Relaxed surfaces of Pd13Al2 (C2/m)

Miller indices refer to the conventional cell with roughly a = 4.8 Å, b = 8.3 Å, c = 11.3 Å, beta = 98.0°. A slab's termination, or an adsorbate's site, needn't be the most stable one. Unless it was free, the lattice is the bulk crystal's, which may come from another functional.

A (001) slab (2 Al and 13 Pd atoms), relaxed in r2SCAN:
15
Lattice="4.7606 0 0 -2.3803 4.1466 0 0 0 23.1469" pbc="T T F"
Pd 1.598 0 7.155
Pd 3.938 1.359 7.16
Pd 1.558 2.787 7.16
Al 3.152 0 9.289
Pd 0.78 1.38 9.367
Pd 3.161 2.767 9.367
Pd 0 0 11.573
Pd 2.38 1.346 11.573
Pd 0 2.801 11.573
Pd -0.78 1.38 13.78
Pd 1.6 2.767 13.78
Al 1.608 0 13.858
Pd 3.162 0 15.992
Pd 0.822 1.359 15.987
Pd -1.558 2.787 15.987

A (13-2) slab (10 Al and 65 Pd atoms), relaxed in r2SCAN:
75
Lattice="8.2575 0 0 -1.3327 11.8652 0 0 0 23.3348" pbc="T T F"
Pd 4.182 3.875 7.142
Pd 4.152 8.705 7.13
Pd 6.925 8.684 7.139
Pd 0.12 10.977 7.135
Pd 0.018 1.541 7.165
Pd 2.787 1.542 7.16
Pd 1.408 3.902 7.168
Pd 6.891 3.876 7.158
Pd 0.049 6.345 7.167
Pd 5.537 6.29 7.152
Pd 2.77 6.357 7.158
Pd 5.565 11.048 7.161
Pd 2.831 11.083 7.156
Al 5.536 1.61 7.423
Al 1.415 8.65 7.418
Al 1.407 2.391 9.322
Al 5.54 9.442 9.316
Pd 4.125 2.356 9.445
Pd 0.049 4.695 9.426
Pd 2.761 4.708 9.409
Pd 5.527 4.705 9.443
Pd 1.405 7.113 9.439
Pd 4.171 7.145 9.403
Pd 6.896 7.142 9.413
Pd 0.015 9.5 9.436
Pd 2.819 9.498 9.423
Pd 4.215 11.834 9.415
Pd -1.322 11.86 9.399
Pd 1.415 11.855 9.446
Pd 6.93 2.359 9.461
Pd 1.375 0.804 11.623
Pd 5.515 7.965 11.609
Pd 6.881 10.318 11.64
Pd 4.117 0.81 11.667
Pd 6.858 0.816 11.712
Pd 0.02 3.167 11.695
Pd 2.744 3.169 11.655
Al 5.507 3.208 11.673
Pd 1.386 5.52 11.726
Pd 4.147 5.521 11.656
Pd 6.879 5.523 11.657
Pd 0.022 7.962 11.678
Pd 2.754 7.965 11.679
Al 1.394 10.277 11.662
Pd 4.157 10.316 11.68
Pd -0.035 1.626 13.936
Pd 5.486 1.631 13.888
Pd 2.686 1.651 13.919
Pd 4.082 3.988 13.912
Pd 6.886 3.985 13.899
Pd 0.005 6.344 13.922
Pd 2.73 6.341 13.932
Pd 5.496 6.373 13.896
Pd 1.374 8.78 13.891
Pd 4.14 8.777 13.926
Pd 6.852 8.791 13.909
Pd -0.029 11.127 13.874
Pd 2.776 11.13 13.89
Al 1.361 4.043 14.019
Al 5.494 11.095 14.013
Al 2.698 0.01 15.912
Al 5.486 4.836 15.917
Pd 5.447 0.078 16.175
Pd 8.215 0.079 16.17
Pd 1.336 2.438 16.174
Pd 4.07 2.403 16.179
Pd 6.781 2.508 16.2
Pd -0.024 4.802 16.196
Pd 2.749 4.78 16.205
Pd 4.131 7.128 16.177
Pd 6.852 7.14 16.167
Pd 1.364 7.195 16.183
Pd 0.01 9.609 16.177
Pd 2.719 9.611 16.192
Pd 5.493 9.583 16.167

A (201) slab (10 Al and 65 Pd atoms), relaxed in r2SCAN:
75
Lattice="8.2931 0 0 4.1466 11.8226 0 0 0 23.3228" pbc="T T F"
Pd 2.741 3.16 7.139
Pd 5.554 3.159 7.137
Pd 4.147 5.537 7.142
Pd 2.789 7.951 7.146
Pd 5.505 7.951 7.144
Pd 1.347 0.805 7.154
Pd 6.946 0.8 7.153
Pd 4.147 0.85 7.182
Pd 6.93 5.496 7.162
Pd 9.657 5.496 7.163
Pd 8.294 7.93 7.166
Pd 6.898 10.28 7.16
Pd 9.687 10.28 7.159
Al 8.294 3.194 7.427
Al 4.146 10.224 7.399
Al 4.147 2.404 9.322
Al 8.293 9.451 9.313
Pd 2.8 0.004 9.415
Pd 5.492 0.004 9.415
Pd 8.293 0.029 9.435
Pd 1.404 2.363 9.436
Pd 6.89 2.361 9.434
Pd 2.778 4.711 9.405
Pd 5.516 4.71 9.405
Pd 8.293 4.743 9.436
Pd 4.146 7.128 9.43
Pd 6.932 7.148 9.418
Pd 9.652 7.149 9.419
Pd 5.543 9.476 9.44
Pd 11.042 9.476 9.441
Pd 4.147 3.908 11.601
Pd 2.774 6.344 11.648
Pd 5.517 6.343 11.648
Al 4.146 8.637 11.629
Pd 2.784 1.559 11.655
Pd 5.509 1.56 11.656
Al 8.293 1.617 11.694
Pd 1.372 3.911 11.675
Pd 6.923 3.911 11.675
Pd 8.292 6.347 11.722
Pd 6.931 8.695 11.667
Pd 9.655 8.696 11.668
Pd 5.499 11.038 11.661
Pd 8.293 11.039 11.661
Pd 11.087 11.04 11.661
Pd 1.397 0.779 13.882
Pd 6.897 0.779 13.883
Pd 2.788 3.105 13.904
Pd 5.508 3.106 13.905
Pd 8.293 3.127 13.893
Pd 4.146 5.512 13.886
Pd 6.924 5.545 13.918
Pd 9.661 5.543 13.918
Pd 5.55 7.893 13.888
Pd 11.035 7.892 13.887
Pd 4.146 10.226 13.888
Pd 6.948 10.251 13.908
Pd 9.639 10.251 13.908
Al 4.147 0.804 14.01
Al 8.293 7.851 14.001
Al 8.293 0.031 15.923
Al 4.146 7.061 15.896
Pd 8.293 9.405 16.141
Pd 1.358 2.304 16.177
Pd 4.146 2.325 16.157
Pd 6.935 2.304 16.178
Pd 8.293 4.718 16.181
Pd 2.783 4.758 16.16
Pd 5.51 4.759 16.16
Pd 6.885 7.096 16.185
Pd 9.699 7.095 16.184
Pd 11.092 9.449 16.169
Pd 5.494 9.455 16.17
Pd 6.9 11.798 16.163
Pd 9.689 11.797 16.163
